Relaxed point defects in InGaN2 (Pmc21)

Each is one defect in a periodic cell, named by the atoms that it adds and removes. Nearby atoms may have rearranged, and its site needn't be the most stable one. Unless it was free, the lattice is the bulk crystal's, which may come from another functional.

One interstitial H atom (Ga8HIn8N16), relaxed in r2SCAN with the lattice free:
33
Lattice="-0.0379 5.8922 5.4886 0.0039 -5.8748 5.47 6.7958 -0.0151 5.4587" pbc="T T T"
N 1.693 -2.101 3.493
Ga 1.515 -2.032 5.431
In 3.345 1.097 5.416
In 0.01 0.957 5.451
Ga 1.753 3.895 5.464
H 3.748 -1.489 5.677
N 0.079 4.819 6.035
N 3.005 -0.933 6.103
N 1.68 -3.793 6.221
N 1.652 2.114 6.235
N 5.074 2.066 6.21
Ga 1.68 -3.881 8.173
Ga 5.105 -3.894 8.173
In 0.001 -0.992 8.172
In 6.789 -1.038 8.187
Ga 1.668 2.006 8.19
Ga 5.069 1.955 8.159
In 3.366 4.86 8.223
In 3.363 -1.007 8.256
N 3.396 -4.789 8.708
N 6.775 1.071 8.727
N 3.367 1.105 8.754
N 5.075 -2.102 8.939
N 1.667 -2.099 8.983
N 5.103 3.766 8.952
Ga 5.557 3.656 10.785
In 6.778 -4.87 10.892
Ga 5.042 -2.008 10.908
In 3.355 1.053 10.935
N 3.402 -1.07 11.499
N 6.696 -1.125 11.467
N 5.1 2.074 11.695
N 6.763 1.089 14.201
